Relaxed structures from a DFT study of one Au atom on free-standing pristine monolayer 1H-MoTe2

They can include metastable forms and reference structures, such as a clean host or a free molecule. Learned potentials proposed many of the starting structures, and made any amorphous part.

A slab (AuMo21Te42, net moment 1 μB), relaxed in r2SCAN+rVV10:
64
Lattice="15.928 3.0653 0 -10.6187 12.2614 0 0 0 18" pbc="T T F"
Te 1.77 1.021 6.225
Te 5.309 1.026 6.211
Te -0.002 4.09 6.225
Te 3.541 4.09 6.209
Te 7.077 4.087 6.208
Te 10.617 4.09 6.211
Te 14.154 4.086 6.225
Te -5.311 7.154 6.209
Te -1.776 7.152 6.211
Te 1.77 7.152 6.21
Te 5.308 7.153 6.209
Te 8.847 7.153 6.208
Te 12.383 7.154 6.209
Te -7.083 10.217 6.21
Te -3.545 10.222 6.211
Te -0.003 10.214 6.211
Te 3.537 10.218 6.209
Te 7.077 10.218 6.208
Te -1.767 13.284 6.211
Te 1.771 13.281 6.211
Te 5.308 13.28 6.21
Mo -0.002 2.044 8.014
Mo 7.082 2.045 8.006
Mo 10.622 2.045 8.008
Mo 3.549 2.054 8.01
Mo -1.786 5.115 8.01
Mo 1.78 5.115 8.01
Mo 5.309 5.11 8.006
Mo 8.844 5.109 8.005
Mo 12.376 5.118 8.01
Mo -3.544 8.179 8.006
Mo -0.003 8.169 8.008
Mo 3.538 8.177 8.005
Mo 7.078 8.175 8.004
Mo 10.615 8.176 8.006
Mo -8.852 11.227 8.01
Mo -5.315 11.243 8.008
Mo -1.772 11.24 8.006
Mo 1.766 11.236 8.006
Mo 5.307 11.238 8.006
Mo 8.848 11.238 8.005
Mo 3.539 14.291 8.011
Te 1.784 1.014 9.808
Te 5.317 1.024 9.805
Te -0.002 4.105 9.808
Te 3.548 4.095 9.811
Te 7.078 4.088 9.803
Te 10.609 4.088 9.805
Te 14.141 4.079 9.809
Te -5.312 7.154 9.803
Te -1.777 7.16 9.806
Te 1.772 7.16 9.806
Te 5.309 7.155 9.801
Te 8.845 7.154 9.801
Te 12.376 7.159 9.811
Te -7.077 10.211 9.806
Te -3.543 10.222 9.802
Te -0.004 10.215 9.802
Te 3.537 10.217 9.803
Te 7.078 10.216 9.801
Te -1.768 13.283 9.802
Te 1.764 13.275 9.806
Te 5.308 13.272 9.811
Au 0.004 2.033 11.792

A slab (AuMo21Te42, net moment 1 μB), relaxed in r2SCAN+rVV10:
64
Lattice="15.928 3.0653 0 -10.6187 12.2614 0 0 0 18" pbc="T T F"
Te 1.793 1.038 6.231
Te 5.345 1.034 6.201
Te -3.515 4.113 6.202
Te 0.022 4.091 6.222
Te 3.564 4.11 6.197
Te 7.103 4.101 6.198
Te 10.641 4.1 6.198
Te 14.186 4.102 6.232
Te -5.287 7.18 6.211
Te -1.745 7.166 6.217
Te 1.788 7.16 6.21
Te 5.334 7.172 6.198
Te 8.879 7.169 6.198
Te -7.062 10.244 6.222
Te -3.515 10.237 6.216
Te 0.029 10.235 6.216
Te 3.558 10.228 6.2
Te 7.111 10.233 6.197
Te -1.732 13.298 6.211
Te 1.808 13.303 6.221
Te 5.336 13.302 6.232
Mo 0.025 2.058 8.035
Mo 3.591 2.074 7.989
Mo 7.112 2.059 7.998
Mo 10.653 2.062 8.01
Mo -1.745 5.12 8.014
Mo 1.793 5.117 8.01
Mo 5.335 5.129 7.993
Mo 8.871 5.124 7.993
Mo 12.391 5.14 7.991
Mo -7.059 8.197 8.01
Mo -3.515 8.192 8.01
Mo 0.026 8.189 8.01
Mo 3.561 8.186 7.998
Mo 7.109 8.189 7.993
Mo 10.642 8.197 7.999
Mo 5.335 11.227 7.989
Mo -8.823 11.259 8.034
Mo -5.287 11.259 8.013
Mo -1.742 11.257 8.01
Mo 1.801 11.258 8.013
Mo 3.567 14.322 8.034
Te 1.813 1.049 9.82
Te 5.345 1.046 9.801
Te -3.526 4.109 9.802
Te 0.026 4.109 9.82
Te 3.576 4.109 9.797
Te 7.104 4.106 9.79
Te 10.635 4.111 9.798
Te 14.168 4.112 9.82
Te -5.288 7.169 9.802
Te -1.746 7.168 9.806
Te 1.798 7.165 9.802
Te 5.338 7.169 9.79
Te 8.873 7.167 9.791
Te -7.049 10.233 9.82
Te -3.513 10.237 9.806
Te 0.028 10.233 9.806
Te 3.567 10.221 9.801
Te 7.104 10.222 9.798
Te -1.741 13.303 9.802
Te 1.791 13.297 9.82
Te 5.336 13.28 9.818
Au 0.018 0.003 11.803

A slab (AuMo21Te42, net moment 1 μB), relaxed in r2SCAN+rVV10:
64
Lattice="15.928 3.0653 0 -10.6187 12.2614 0 0 0 18" pbc="T T F"
Te 7.055 4.082 7.037
Te 8.855 7.141 7.039
Te 5.301 7.171 7.044
Te 1.729 13.253 7.044
Te -3.52 4.075 7.092
Te -0.007 4.131 7.06
Te 3.503 4.09 7.103
Te 10.631 4.065 7.089
Te -1.775 7.143 7.083
Te -5.314 7.161 7.066
Te 1.762 7.156 7.07
Te -7.044 10.205 7.067
Te -3.542 10.222 7.077
Te 0.003 10.215 7.08
Te 3.531 10.25 7.104
Te 7.086 10.243 7.094
Te -5.331 13.267 7.103
Te -1.765 13.284 7.076
Te 1.747 1.013 7.335
Te 14.184 4.065 7.345
Te 5.323 13.311 7.339
Mo 5.307 5.138 8.846
Mo 8.819 5.088 8.838
Mo 7.096 8.16 8.84
Mo 10.616 8.18 8.849
Mo 3.625 2.099 8.941
Mo 7.08 2.05 8.855
Mo -1.746 5.118 8.91
Mo 1.722 5.15 8.906
Mo 12.281 5.163 8.934
Mo -7.042 8.194 8.902
Mo -3.543 8.176 8.866
Mo -0.003 8.174 8.869
Mo 3.527 8.178 8.859
Mo 5.318 11.135 8.941
Mo -5.302 11.196 8.909
Mo -1.768 11.234 8.867
Mo 1.725 11.262 8.911
Mo 0.008 14.268 8.902
Mo 0.003 2.377 9.05
Mo 3.247 14.118 9.032
Mo -8.557 11.089 9.068
Au 15.904 3.061 10.019
Te 7.055 4.097 10.643
Te 8.848 7.129 10.633
Te 5.319 7.168 10.64
Te 10.515 4.071 10.68
Te -3.581 4.163 10.69
Te 3.565 4.182 10.682
Te -5.283 7.126 10.668
Te -1.781 7.185 10.672
Te 1.772 7.197 10.678
Te 7.145 10.135 10.683
Te -3.5 10.202 10.677
Te -0.033 10.192 10.678
Te 3.488 10.166 10.692
Te -5.227 13.272 10.69
Te -1.802 13.274 10.663
Te 2.088 1.177 10.95
Te -0.004 4.296 10.854
Te -6.89 10.109 10.854
Te 1.593 13.183 10.855
Te 13.834 4.285 10.96
Te 5.387 12.917 10.963

A slab (AuMo21Te42, net moment 1 μB), relaxed in r2SCAN+rVV10:
64
Lattice="15.928 3.0653 0 -10.6187 12.2614 0 0 0 18" pbc="T T F"
Te 1.769 1.02 6.23
Te 5.305 1.022 6.231
Te -3.538 4.087 6.198
Te -0.003 4.098 6.201
Te 3.534 4.076 6.22
Te 7.075 4.094 6.197
Te 10.615 4.085 6.198
Te 14.152 4.083 6.197
Te 5.3 7.144 6.211
Te -5.305 7.151 6.198
Te -1.776 7.163 6.21
Te 1.767 7.151 6.216
Te 8.845 7.156 6.198
Te -7.08 10.22 6.23
Te -3.55 10.227 6.22
Te -0.003 10.22 6.216
Te 3.54 10.219 6.216
Te 7.069 10.212 6.2
Te -1.762 13.28 6.2
Te 1.779 13.282 6.21
Te 5.32 13.287 6.221
Mo 3.536 2.043 8.032
Mo -0.026 2.058 7.989
Mo 7.103 2.058 7.988
Mo -1.775 5.115 7.999
Mo 1.768 5.105 8.012
Mo 5.304 5.1 8.009
Mo 8.846 5.114 7.994
Mo 12.383 5.108 7.994
Mo -3.547 8.182 8.009
Mo -0.003 8.175 8.009
Mo 3.537 8.173 8.01
Mo 7.073 8.17 7.999
Mo 10.62 8.172 7.994
Mo -8.848 11.24 8.033
Mo -5.312 11.241 8.033
Mo -1.776 11.243 8.012
Mo 1.77 11.242 8.009
Mo 5.312 11.242 8.012
Mo 8.846 11.211 7.989
Mo 0.005 14.304 7.998
Mo 3.546 14.307 8.009
Te 1.751 1.031 9.818
Te 5.324 1.033 9.817
Te -0.013 4.092 9.8
Te 3.537 4.092 9.82
Te 7.088 4.092 9.797
Te 10.615 4.09 9.79
Te 14.147 4.095 9.797
Te -5.312 7.141 9.797
Te 5.309 7.148 9.801
Te -1.776 7.153 9.802
Te 1.766 7.152 9.806
Te 8.85 7.153 9.791
Te 12.385 7.15 9.791
Te -7.08 10.199 9.818
Te -3.537 10.217 9.819
Te -0.002 10.221 9.805
Te 3.539 10.217 9.805
Te 7.079 10.206 9.801
Te -1.762 13.291 9.8
Te 1.771 13.288 9.802
Te 5.304 13.281 9.819
Au -7.078 12.261 11.803

A slab (AuMo21Te42, net moment 1 μB), relaxed in r2SCAN+rVV10:
64
Lattice="15.928 3.0653 0 -10.6187 12.2614 0 0 0 18" pbc="T T F"
Te -0.009 4.191 7.14
Te 3.559 4.237 7.128
Te -5.165 7.074 7.093
Te -3.434 10.193 7.141
Te 3.394 10.158 7.083
Te 5.323 1.077 7.243
Te 1.685 1.28 7.234
Te -3.517 4.069 7.222
Te 7.065 4.145 7.223
Te 10.594 4.089 7.207
Te 14.131 4.083 7.206
Te -1.747 7.176 7.197
Te 1.761 7.172 7.224
Te 5.32 7.234 7.192
Te 8.857 7.192 7.2
Te -6.873 10.113 7.164
Te -0.021 10.228 7.182
Te -1.797 13.296 7.196
Te 1.691 13.253 7.194
Te 5.176 13.268 7.196
Te 7.049 10.329 7.296
Mo 7.093 2.086 9
Mo -0.15 2.26 9
Mo 3.574 2.348 9
Mo 1.777 5.117 9
Mo 12.373 5.086 9
Mo -1.741 5.159 9
Mo 5.273 5.218 9
Mo 8.854 5.161 9
Mo -6.734 8.027 9
Mo -3.522 8.185 9
Mo -0.013 8.217 9
Mo 3.536 8.226 9
Mo 7.088 8.201 9
Mo 10.644 8.197 9
Mo 4.91 11.146 9
Mo -5.061 11.174 9
Mo -1.76 11.229 9
Mo 1.734 11.189 9
Au -7.734 11.95 8.999
Mo 7.063 12.594 9
Mo -0.047 14.291 9
Mo 3.399 14.296 9
Te 7.049 10.329 10.703
Te 5.323 1.077 10.757
Te 1.685 1.28 10.766
Te -3.517 4.068 10.778
Te 7.065 4.145 10.777
Te 10.594 4.089 10.793
Te 14.131 4.083 10.794
Te -1.747 7.176 10.803
Te 1.761 7.172 10.776
Te 5.32 7.234 10.808
Te 8.857 7.192 10.801
Te -6.873 10.113 10.836
Te -0.021 10.228 10.818
Te -1.798 13.296 10.804
Te 1.691 13.253 10.806
Te 5.176 13.268 10.804
Te -0.009 4.191 10.86
Te 3.559 4.237 10.872
Te -5.165 7.074 10.907
Te -3.435 10.193 10.859
Te 3.394 10.158 10.917

A slab (AuMo21Te42, net moment 1 μB), relaxed in r2SCAN+rVV10:
64
Lattice="15.928 3.0653 0 -10.6187 12.2614 0 0 0 18" pbc="T T F"
Te 1.594 1.489 6.993
Te 3.54 4.305 7.141
Te -6.839 9.955 7.126
Te 14.092 4.084 7.247
Te -0.068 4.259 7.22
Te -5.155 7.028 7.208
Te -3.435 10.166 7.212
Te 3.402 10.192 7.182
Te 5.292 1.052 7.254
Te 7.04 4.141 7.284
Te 10.567 4.087 7.29
Te 12.395 7.127 7.314
Te -1.757 7.193 7.283
Te 1.744 7.221 7.292
Te 5.308 7.249 7.286
Te 8.833 7.183 7.297
Te -0.034 10.249 7.285
Te -1.818 13.297 7.261
Te 1.684 13.268 7.275
Te 5.207 13.295 7.284
Te 7.048 10.321 7.409
Au -7.68 12.009 8.495
Mo 7.051 2.073 9.049
Mo -0.154 2.239 8.996
Mo 3.499 2.368 8.953
Mo 1.77 5.154 9.044
Mo -5.12 11.115 9.037
Mo 10.545 2.029 9.079
Mo 8.818 5.145 9.085
Mo 12.358 5.075 9.079
Mo -1.78 5.188 9.097
Mo 5.25 5.199 9.064
Mo -6.722 8.01 9.112
Mo -3.52 8.176 9.098
Mo -0.028 8.226 9.093
Mo 3.517 8.242 9.088
Mo 7.075 8.197 9.105
Mo 10.63 8.156 9.104
Mo 1.734 11.22 9.09
Mo 4.939 11.173 9.092
Mo -1.807 11.251 9.081
Mo 7.113 12.626 9.081
Mo 3.402 14.323 9.067
Te 1.693 1.093 10.578
Te 5.209 1.048 10.742
Te 7.021 4.112 10.849
Te 7.055 10.335 10.804
Te 10.573 4.081 10.876
Te 14.152 4.103 10.852
Te -0.011 4.159 10.877
Te 3.515 4.186 10.898
Te 12.405 7.113 10.876
Te -1.751 7.187 10.914
Te 1.749 7.175 10.86
Te 5.292 7.212 10.889
Te 8.832 7.165 10.902
Te -6.885 10.1 10.905
Te -3.49 10.204 10.936
Te -0.044 10.255 10.892
Te -1.85 13.31 10.879
Te 1.691 13.284 10.884
Te 5.2 13.299 10.869
Te -5.166 7.038 11.007
Te 3.399 10.182 10.999

A slab (AuMo21Te42, net moment 1 μB), relaxed in r2SCAN+rVV10:
64
Lattice="15.928 3.0653 0 -10.6187 12.2614 0 0 0 18" pbc="T T F"
Au 1.816 2.527 6.082
Te 1.779 0.979 8.13
Te 14.097 4.031 8.138
Te -0.035 4.106 8.084
Te 3.594 4.139 8.108
Te -5.209 7.102 8.142
Te 3.428 10.158 8.132
Te -5.25 13.257 8.127
Te 7.071 4.13 8.206
Te 10.576 4.086 8.189
Te -1.746 7.123 8.19
Te 1.776 7.118 8.192
Te 12.384 7.133 8.212
Te 5.338 7.231 8.2
Te 8.825 7.218 8.229
Te -3.485 10.153 8.185
Te -0.022 10.18 8.183
Te 1.666 13.223 8.183
Te -1.798 13.263 8.188
Te -6.983 10.246 8.274
Te 5.164 13.28 8.264
Te 7.079 10.421 8.378
Mo -0.087 2.084 9.861
Mo 3.632 2.087 9.86
Mo 1.758 5.019 9.924
Mo 7.059 2.052 9.967
Mo -1.737 5.082 9.986
Mo 8.849 5.144 9.998
Mo 12.378 5.065 9.975
Mo 5.29 5.182 9.987
Mo -3.502 8.109 10.015
Mo 0.004 8.145 9.986
Mo 3.533 8.17 9.997
Mo 7.066 8.245 10.035
Mo 10.634 8.191 10.013
Mo -1.759 11.198 9.991
Mo 1.722 11.178 10.007
Mo -5.139 11.262 10.003
Mo -0.054 14.293 9.987
Mo 3.341 14.29 10.007
Mo -6.744 8.132 10.058
Mo 4.957 11.169 10.054
Mo 7.055 12.787 10.138
Te 1.76 0.599 11.215
Te 3.531 4.035 11.732
Te 1.767 7.054 11.744
Te 5.288 1.05 11.761
Te 0.031 4 11.757
Te 7.056 4.109 11.762
Te 10.599 4.083 11.785
Te 14.178 4.079 11.76
Te -1.717 7.096 11.802
Te 12.414 7.108 11.772
Te 5.307 7.188 11.815
Te 8.839 7.187 11.804
Te -3.465 10.17 11.821
Te -0.033 10.167 11.805
Te 7.074 10.39 11.758
Te 1.639 13.234 11.817
Te -1.823 13.275 11.775
Te -5.168 7.066 11.918
Te 3.381 10.108 11.906
Te -6.852 10.189 11.891
Te 5.033 13.213 11.904
